Relaxed structures from a DFT study of one Co atom on free-standing pristine monolayer 1H-MoSe2

They can include metastable forms and reference structures, such as a clean host or a free molecule. Learned potentials proposed many of the starting structures, and made any amorphous part.

A slab (CoMo27Se54, net moment 3 μB), relaxed in r2SCAN+rVV10:
82
Lattice="14.8664 8.5831 0 -14.8664 8.5831 0 0 0 17" pbc="T T F"
Se 0 3.807 6.35
Se 3.305 3.812 6.338
Se 6.613 3.818 6.336
Se -8.262 6.673 6.33
Se -4.955 6.674 6.329
Se -1.652 6.668 6.336
Se 1.651 6.676 6.329
Se 4.957 6.675 6.329
Se -9.915 9.539 6.339
Se -6.609 9.537 6.329
Se -3.301 9.536 6.338
Se -0.005 9.538 6.339
Se 3.304 9.539 6.33
Se 6.614 9.539 6.34
Se -4.949 12.401 6.35
Se 1.64 12.406 6.35
Se 4.947 12.402 6.338
Se 8.259 12.39 6.34
Se 1.651 0.953 6.36
Se -3.302 3.804 6.351
Se 8.269 6.678 6.351
Se 9.92 9.531 6.365
Se 13.22 9.515 6.411
Se -1.652 12.399 6.361
Se -3.283 15.265 6.409
Se -0.032 15.277 6.427
Se 3.29 15.265 6.35
Mo -3.317 1.914 8.031
Mo 0.027 1.918 8.03
Mo 3.307 1.912 8.008
Mo -8.261 4.768 7.992
Mo -4.96 4.774 7.994
Mo -1.651 4.77 8.005
Mo 1.658 4.777 7.994
Mo 4.957 4.77 7.991
Mo 8.257 4.766 8.005
Mo -9.905 7.629 7.995
Mo -6.609 7.628 7.986
Mo -3.305 7.626 7.991
Mo 0 7.627 7.991
Mo 3.304 7.63 7.986
Mo 6.599 7.63 7.994
Mo 9.898 7.636 8.032
Mo -13.195 7.656 8.03
Mo -8.258 10.491 7.991
Mo -4.96 10.48 7.994
Mo -1.655 10.484 8.008
Mo 1.655 10.484 7.994
Mo 4.954 10.491 7.992
Mo 8.259 10.49 8.01
Mo -3.301 13.324 8.03
Mo -0.013 13.321 8.029
Mo 3.3 13.353 8.005
Mo 13.186 7.644 8.086
Se -8.253 6.675 9.649
Se -4.96 6.681 9.649
Se 1.656 6.683 9.649
Se 4.948 6.676 9.649
Se -6.612 9.529 9.649
Se 3.307 9.531 9.649
Se 1.673 0.968 9.689
Se -6.612 3.822 9.655
Se -3.318 3.842 9.664
Se 0.016 3.846 9.666
Se 3.31 3.826 9.655
Se 6.602 3.811 9.654
Se -11.534 6.677 9.666
Se -1.652 6.681 9.653
Se 8.227 6.673 9.665
Se -9.9 9.537 9.654
Se -3.31 9.525 9.655
Se 0.004 9.527 9.654
Se 6.599 9.536 9.655
Se 9.899 9.543 9.689
Se -4.975 12.368 9.666
Se -1.654 12.372 9.689
Se 1.665 12.372 9.666
Se 4.957 12.396 9.653
Se -1.638 1.094 9.779
Se -3.421 15.176 9.781
Se 0.101 15.201 9.761
Co 13.169 7.651 10.671

A slab (CoMo27Se54, net moment 3 μB), relaxed in r2SCAN+rVV10:
82
Lattice="14.8664 8.5831 0 -14.8664 8.5831 0 0 0 17" pbc="T T F"
Se -6.613 3.817 6.697
Se -3.296 3.807 6.736
Se 3.294 3.807 6.736
Se 6.611 3.817 6.697
Se -8.279 6.683 6.711
Se -4.961 6.675 6.688
Se -1.649 6.656 6.711
Se 1.647 6.656 6.711
Se 4.959 6.675 6.688
Se 8.277 6.683 6.711
Se -9.923 9.533 6.736
Se -6.607 9.541 6.688
Se -3.302 9.533 6.688
Se -0.001 9.531 6.697
Se 3.3 9.533 6.688
Se 6.605 9.541 6.688
Se 9.92 9.533 6.736
Se -4.941 12.411 6.71
Se -1.651 12.409 6.736
Se 1.649 12.409 6.736
Se 4.939 12.411 6.71
Se -0.001 3.787 6.775
Se -11.589 6.69 6.776
Se 11.586 6.69 6.775
Se -1.627 0.939 6.912
Se 1.625 0.939 6.912
Se -0.001 15.288 6.912
Mo -6.606 7.634 8.35
Mo -3.31 7.629 8.35
Mo 3.308 7.629 8.35
Mo 6.604 7.634 8.35
Mo -4.953 10.486 8.35
Mo 4.951 10.486 8.35
Mo -3.355 1.936 8.423
Mo 3.353 1.936 8.424
Mo -8.26 4.768 8.361
Mo -4.97 4.783 8.361
Mo -1.655 4.778 8.402
Mo 1.653 4.779 8.402
Mo 4.968 4.783 8.361
Mo 8.258 4.768 8.36
Mo -9.902 7.627 8.402
Mo -0.001 7.63 8.361
Mo 9.9 7.626 8.402
Mo -8.242 10.495 8.361
Mo -1.659 10.472 8.361
Mo 1.656 10.472 8.361
Mo 8.239 10.495 8.361
Mo -3.313 13.344 8.402
Mo -0.001 13.294 8.423
Mo 3.31 13.344 8.402
Mo 0 1.982 8.555
Mo -13.153 7.593 8.555
Mo 13.15 7.592 8.555
Se -6.617 3.819 10.017
Se 6.614 3.819 10.018
Se -8.23 6.669 10.027
Se -4.963 6.69 10.012
Se -1.662 6.705 10.026
Se 1.66 6.705 10.027
Se 4.961 6.69 10.012
Se 8.228 6.669 10.026
Se -6.593 9.535 10.011
Se -3.314 9.524 10.011
Se -0.001 9.527 10.018
Se 3.312 9.524 10.011
Se 6.591 9.535 10.011
Se -4.978 12.375 10.027
Se 4.975 12.375 10.027
Se -3.347 3.871 10.052
Se -0.001 3.91 10.123
Se 3.345 3.871 10.051
Se -11.482 6.628 10.122
Se 11.479 6.628 10.122
Se -9.842 9.545 10.052
Se 9.84 9.545 10.052
Se -1.681 12.333 10.051
Se 1.679 12.333 10.052
Co -0.001 0 10.312
Se -1.874 1.081 10.27
Se 1.872 1.082 10.271
Se -0.002 15.003 10.27

A slab (CoMo27Se54, net moment 1 μB), relaxed in r2SCAN+rVV10:
82
Lattice="14.8664 8.5831 0 -14.8664 8.5831 0 0 0 17" pbc="T T F"
Se -6.583 3.806 6.339
Se -8.246 6.669 6.337
Se -4.936 6.657 6.341
Se 4.976 6.662 6.338
Se 8.285 6.668 6.336
Se -9.901 9.531 6.35
Se -6.588 9.524 6.33
Se -3.282 9.524 6.33
Se 0.02 9.517 6.338
Se 3.321 9.526 6.33
Se 6.628 9.525 6.33
Se -8.241 12.389 6.338
Se -4.936 12.387 6.33
Se -1.628 12.389 6.339
Se 1.665 12.39 6.34
Se 4.975 12.389 6.33
Se -1.615 0.953 6.408
Se 1.649 0.96 6.42
Se -3.278 3.8 6.364
Se 0.023 3.775 6.421
Se 3.323 3.804 6.359
Se -11.553 6.672 6.35
Se -1.63 6.652 6.351
Se 1.671 6.654 6.35
Se 9.939 9.529 6.351
Se -3.277 15.254 6.351
Se 0.019 15.255 6.364
Mo -3.3 1.905 8.033
Mo -8.242 4.758 7.992
Mo -4.939 4.756 8.01
Mo -1.656 4.762 8.03
Mo 1.704 4.764 8.03
Mo 4.981 4.761 8.008
Mo -9.893 7.62 8.004
Mo -6.589 7.619 7.992
Mo -3.287 7.624 7.995
Mo 0.02 7.617 8.005
Mo 3.328 7.625 7.995
Mo 6.629 7.62 7.991
Mo 9.928 7.617 8.005
Mo -11.522 10.503 8.029
Mo -8.23 10.48 7.994
Mo -4.936 10.478 7.986
Mo -1.632 10.477 7.992
Mo 1.671 10.478 7.992
Mo 4.974 10.48 7.986
Mo 8.269 10.48 7.994
Mo -6.585 13.341 7.991
Mo -3.288 13.332 7.994
Mo 0.017 13.338 8.009
Mo 3.327 13.334 7.994
Mo -1.633 16.182 8.032
Mo 1.665 16.179 8.029
Mo 0.002 1.885 8.085
Se -6.58 9.525 9.649
Se -3.287 9.531 9.649
Se 3.327 9.533 9.649
Se 6.619 9.526 9.649
Se -4.94 12.38 9.649
Se 4.978 12.381 9.649
Se -3.301 3.812 9.69
Se 3.347 3.817 9.689
Se -8.236 6.663 9.653
Se -4.941 6.672 9.655
Se -1.646 6.69 9.665
Se 1.688 6.692 9.666
Se 4.982 6.675 9.655
Se 8.273 6.661 9.654
Se -9.859 9.526 9.665
Se 0.02 9.53 9.654
Se 9.896 9.523 9.666
Se -8.227 12.387 9.654
Se -1.638 12.378 9.656
Se 1.676 12.379 9.654
Se 8.268 12.386 9.656
Se -3.304 15.219 9.666
Se 0.019 15.229 9.689
Se 3.338 15.222 9.665
Se 0.03 3.929 9.768
Se -13.08 9.471 9.768
Se 13.105 9.451 9.79
Co -0.018 1.873 10.67

A slab (CoMo27Se54, net moment 3 μB), relaxed in r2SCAN+rVV10:
82
Lattice="14.8664 8.5831 0 -14.8664 8.5831 0 0 0 17" pbc="T T F"
Se -1.653 6.75 6.722
Se 3.298 3.806 6.803
Se -8.246 6.667 6.769
Se -4.949 6.669 6.788
Se 1.643 6.669 6.788
Se 4.939 6.667 6.769
Se 8.243 6.666 6.78
Se 11.569 6.709 6.815
Se -13.139 9.497 6.762
Se -9.884 9.527 6.772
Se -6.595 9.537 6.756
Se 3.288 9.537 6.756
Se 6.578 9.527 6.772
Se 9.833 9.498 6.761
Se -3.305 9.558 6.767
Se -0.001 9.558 6.767
Se -8.261 12.392 6.758
Se -4.953 12.413 6.76
Se -1.653 12.425 6.774
Se 1.647 12.413 6.76
Se 4.955 12.392 6.757
Se 8.262 12.389 6.802
Se 3.317 15.249 6.78
Se -0.008 15.292 6.815
Se -3.313 3.8 6.934
Se 0.006 3.799 6.936
Se -1.653 1.023 7.022
Mo 4.968 4.758 8.431
Mo -9.885 7.618 8.43
Mo -6.599 7.642 8.428
Mo 3.293 7.641 8.428
Mo 6.579 7.618 8.43
Mo -3.298 7.663 8.441
Mo -0.009 7.662 8.441
Mo -8.235 10.489 8.42
Mo -4.958 10.508 8.418
Mo -1.653 10.514 8.423
Mo 1.652 10.508 8.418
Mo 4.929 10.488 8.42
Mo -6.617 13.336 8.423
Mo 3.311 13.336 8.423
Mo 6.592 13.341 8.431
Mo -3.317 13.358 8.438
Mo 0.011 13.358 8.438
Mo -5.003 4.803 8.48
Mo 1.697 4.803 8.481
Mo -1.654 5.023 8.508
Mo -13.17 7.617 8.468
Mo 9.864 7.618 8.468
Mo -11.515 10.454 8.46
Mo 8.208 10.454 8.46
Mo -1.653 16.175 8.514
Mo 0.277 1.781 8.576
Mo 11.284 10.365 8.574
Co -1.653 2.884 9.172
Se 3.355 3.808 10.107
Se 8.209 6.636 10.096
Se -8.245 6.67 10.087
Se -4.966 6.721 10.107
Se 1.66 6.721 10.108
Se 4.939 6.67 10.087
Se -9.844 9.518 10.096
Se -6.593 9.547 10.083
Se 3.287 9.547 10.083
Se 6.538 9.518 10.096
Se -3.311 9.579 10.083
Se 0.005 9.579 10.083
Se -8.251 12.385 10.087
Se -4.966 12.398 10.087
Se -1.653 12.407 10.088
Se 1.66 12.397 10.087
Se 4.945 12.385 10.087
Se 8.206 12.391 10.107
Se -3.339 15.228 10.127
Se 0.033 15.228 10.127
Se 3.351 15.218 10.096
Se -1.653 6.824 10.18
Se -13.026 9.438 10.225
Se 9.72 9.438 10.224
Se -3.464 3.835 10.251
Se 0.158 3.834 10.252
Se 13.215 9.42 10.278

A slab (CoMo27Se54, net moment 3 μB), relaxed in r2SCAN+rVV10:
82
Lattice="14.8664 8.5831 0 -14.8664 8.5831 0 0 0 17" pbc="T T F"
Se -9.694 9.398 6.747
Se -0.117 3.926 6.833
Se -8.19 6.594 6.832
Se 4.884 6.622 6.846
Se 8.195 6.647 6.844
Se -4.952 6.676 6.84
Se 11.513 6.694 6.837
Se -1.707 6.772 6.811
Se 1.596 6.804 6.764
Se -13.005 9.398 6.794
Se -6.546 9.523 6.839
Se 3.269 9.545 6.842
Se 6.539 9.487 6.834
Se 9.781 9.488 6.797
Se -3.311 9.587 6.831
Se -0.038 9.597 6.84
Se 8.234 12.347 6.838
Se -8.3 12.368 6.844
Se -4.979 12.419 6.839
Se -1.671 12.447 6.842
Se 1.637 12.411 6.841
Se 4.953 12.355 6.833
Se 3.386 15.189 6.838
Se -0.002 15.296 6.848
Se 3.181 3.697 6.926
Se -3.385 3.82 6.863
Se 13.122 9.569 6.906
Co -0.974 2.408 8.5
Mo 1.3 2.531 8.5
Mo 4.905 4.716 8.5
Mo 8.215 4.746 8.5
Mo -5.01 4.766 8.5
Mo -1.759 4.933 8.5
Mo 1.552 5.061 8.5
Mo -9.795 7.555 8.5
Mo -6.579 7.608 8.5
Mo 3.246 7.636 8.5
Mo 6.533 7.589 8.5
Mo 9.835 7.624 8.5
Mo 13.172 7.605 8.5
Mo -3.323 7.69 8.5
Mo -0.044 7.692 8.5
Mo -11.216 10.178 8.5
Mo -8.199 10.444 8.5
Mo 8.183 10.432 8.5
Mo 11.34 10.425 8.5
Mo -4.94 10.517 8.5
Mo -1.678 10.543 8.5
Mo 1.624 10.513 8.5
Mo 4.923 10.465 8.5
Mo 3.324 13.309 8.5
Mo 6.608 13.29 8.5
Mo -3.337 13.382 8.5
Mo -0.008 13.381 8.5
Mo 1.741 16.116 8.5
Se 3.181 3.697 10.073
Se -3.385 3.82 10.137
Se 13.122 9.569 10.093
Se -0.117 3.926 10.167
Se -8.19 6.594 10.168
Se 4.884 6.622 10.154
Se 8.195 6.647 10.155
Se -4.952 6.676 10.161
Se 11.513 6.694 10.162
Se -1.707 6.771 10.189
Se 1.597 6.804 10.236
Se -13.005 9.398 10.206
Se -6.546 9.523 10.161
Se 3.27 9.545 10.158
Se 6.539 9.487 10.165
Se 9.781 9.488 10.202
Se -3.311 9.587 10.17
Se -0.038 9.597 10.16
Se 8.234 12.346 10.161
Se -8.299 12.368 10.155
Se -4.979 12.419 10.161
Se -1.671 12.447 10.158
Se 1.637 12.412 10.16
Se 4.953 12.354 10.167
Se 3.386 15.189 10.163
Se -0.002 15.296 10.151
Se -9.694 9.398 10.253

A slab (CoMo27Se54, net moment 3 μB), relaxed in r2SCAN+rVV10:
82
Lattice="14.8664 8.5831 0 -14.8664 8.5831 0 0 0 17" pbc="T T F"
Se -0.001 3.891 6.743
Se -11.496 6.637 6.748
Se 11.493 6.637 6.748
Se -6.592 3.805 6.765
Se -3.292 3.806 6.795
Se 3.289 3.806 6.795
Se 6.59 3.805 6.764
Se -8.24 6.667 6.768
Se -4.946 6.673 6.751
Se -1.655 6.696 6.768
Se 1.652 6.696 6.767
Se 4.944 6.674 6.751
Se 8.237 6.667 6.767
Se -9.925 9.529 6.797
Se -6.614 9.53 6.751
Se -3.306 9.547 6.752
Se 3.304 9.547 6.752
Se 6.612 9.53 6.751
Se 9.923 9.53 6.797
Se -0.001 9.557 6.766
Se -4.973 12.386 6.769
Se -1.651 12.417 6.799
Se 1.649 12.417 6.799
Se 4.971 12.386 6.769
Se -13.233 9.524 6.962
Se 13.232 9.524 6.964
Se -0.001 15.291 6.977
Mo -8.238 4.756 8.423
Mo -4.949 4.781 8.426
Mo 4.947 4.781 8.425
Mo 8.235 4.756 8.422
Mo -6.588 7.627 8.414
Mo -3.312 7.647 8.414
Mo 3.309 7.647 8.414
Mo 6.586 7.627 8.413
Mo -0.001 7.655 8.423
Mo -8.251 10.478 8.425
Mo -4.968 10.475 8.414
Mo -1.668 10.491 8.428
Mo 1.665 10.491 8.428
Mo 4.966 10.475 8.415
Mo 8.249 10.478 8.426
Mo -3.353 1.936 8.484
Mo 3.351 1.936 8.484
Mo -1.645 4.811 8.451
Mo 1.642 4.812 8.451
Mo -9.875 7.598 8.453
Mo 9.872 7.598 8.453
Mo -3.349 13.337 8.455
Mo -0.001 13.299 8.49
Mo 3.346 13.337 8.455
Mo 0 2.194 8.551
Mo -12.958 7.487 8.56
Mo 12.956 7.486 8.56
Co -0.001 0.002 9.168
Se -6.597 3.808 10.081
Se 6.595 3.808 10.081
Se -3.32 3.861 10.109
Se 3.318 3.862 10.108
Se -8.202 6.657 10.087
Se -4.948 6.687 10.08
Se -1.665 6.731 10.086
Se 1.662 6.732 10.086
Se 4.945 6.687 10.079
Se 8.199 6.657 10.086
Se -9.863 9.527 10.108
Se -6.603 9.524 10.08
Se -3.319 9.538 10.08
Se -0.001 9.549 10.082
Se 3.316 9.538 10.08
Se 6.6 9.523 10.08
Se 9.86 9.527 10.108
Se -5.002 12.358 10.087
Se -1.686 12.362 10.111
Se 1.684 12.362 10.112
Se 4.999 12.358 10.087
Se -0.001 4.003 10.208
Se -11.391 6.578 10.213
Se 11.388 6.578 10.214
Se -13.09 9.6 10.253
Se 13.087 9.598 10.253
Se -0.002 15.124 10.256

A slab (CoMo27Se54, net moment 3 μB), relaxed in r2SCAN+rVV10:
82
Lattice="14.8664 8.5831 0 -14.8664 8.5831 0 0 0 17" pbc="T T F"
Se -0.357 15.053 6.407
Se -1.631 1.003 6.835
Se 11.442 6.638 6.792
Se -0.026 9.534 6.835
Se 9.895 9.517 6.835
Se -1.746 12.313 6.792
Se 1.705 12.392 6.835
Se -3.309 3.813 6.857
Se 0.013 3.834 6.909
Se 3.291 3.844 6.919
Se 8.211 6.631 6.867
Se -8.241 6.651 6.919
Se -4.972 6.67 6.892
Se -1.668 6.685 6.856
Se 1.642 6.689 6.876
Se 4.941 6.665 6.892
Se -6.691 9.518 6.949
Se -3.368 9.518 6.867
Se 3.299 9.534 6.857
Se 6.607 9.519 6.856
Se -8.318 12.335 6.949
Se -5.04 12.35 6.868
Se 4.978 12.401 6.909
Se 8.265 12.384 6.876
Se -13.224 9.518 7.096
Se -10.012 9.479 7.135
Se 3.282 15.261 7.096
Co 1.124 15.909 7.842
Mo -0.052 13.351 8.348
Mo -1.678 16.169 8.348
Mo -4.946 4.746 8.533
Mo -1.669 4.791 8.522
Mo -3.31 7.627 8.529
Mo 3.288 7.65 8.533
Mo 6.602 7.626 8.529
Mo 9.876 7.611 8.497
Mo -0.019 7.651 8.515
Mo -1.685 10.471 8.497
Mo 1.621 10.492 8.493
Mo 4.966 10.465 8.522
Mo 8.268 10.464 8.515
Mo 11.548 10.464 8.493
Mo -3.353 13.324 8.466
Mo -0.05 1.973 8.612
Mo -8.208 4.739 8.579
Mo 8.223 4.747 8.557
Mo 1.651 4.828 8.579
Mo 4.936 4.796 8.591
Mo -6.594 7.599 8.591
Mo -4.992 10.471 8.557
Mo 3.335 13.277 8.612
Mo 3.216 2.127 8.734
Mo -9.765 7.444 8.734
Mo -8.297 10.47 8.652
Mo -12.317 8.148 9.293
Se 0.158 15.351 9.886
Se 13.179 9.459 10.131
Se -1.647 12.431 10.091
Se 1.566 12.407 10.131
Se -3.273 15.247 10.091
Se -3.299 3.778 10.172
Se -0.057 3.916 10.217
Se -4.908 6.645 10.207
Se -1.66 6.696 10.183
Se 1.623 6.75 10.204
Se 4.952 6.733 10.207
Se 8.256 6.672 10.189
Se -3.309 9.537 10.189
Se 6.62 9.521 10.183
Se 9.915 9.504 10.165
Se -0.027 9.558 10.165
Se 3.274 9.56 10.172
Se 5.014 12.299 10.217
Se 8.308 12.337 10.204
Se -4.956 12.398 10.188
Se 6.591 3.828 10.26
Se 3.298 4.013 10.337
Se -8.091 6.572 10.337
Se -9.995 9.489 10.313
Se -6.604 9.517 10.26
Se 1.548 1.365 10.593
Se 3.607 14.964 10.593
